Relaxed crystal structures

In2AsP (I-42d), relaxed in HSE06+D3:
{"group": "I-42d", "cell": {"a": 5.925, "c": 11.842}, "sites": [["In", "8d", 0.2608, 0.25, 0.125], ["As", "4a", 0, 0, 0], ["P", "4b", 0, 0, 0.5]]}

Ga2SbP (I-42d), relaxed in HSE06+D3:
{"group": "I-42d", "cell": {"a": 5.727, "c": 11.353}, "sites": [["Ga", "8d", 0.2872, 0.25, 0.125], ["Sb", "4a", 0, 0, 0], ["P", "4b", 0, 0, 0.5]]}

In2SbAs (I-42d), relaxed in HSE06+D3:
{"group": "I-42d", "cell": {"a": 6.237, "c": 12.428}, "sites": [["In", "8d", 0.2724, 0.25, 0.125], ["Sb", "4a", 0, 0, 0], ["As", "4b", 0, 0, 0.5]]}

In2BiP (I-42d), relaxed in HSE06+D3:
{"group": "I-42d", "cell": {"a": 6.242, "c": 12.271}, "sites": [["In", "8d", 0.2923, 0.25, 0.125], ["Bi", "4a", 0, 0, 0], ["P", "4b", 0, 0, 0.5]]}

Ga2AsP (I-42d), relaxed in HSE06+D3:
{"group": "I-42d", "cell": {"a": 5.505, "c": 11}, "sites": [["Ga", "8d", 0.2623, 0.25, 0.125], ["As", "4a", 0, 0, 0], ["P", "4b", 0, 0, 0.5]]}
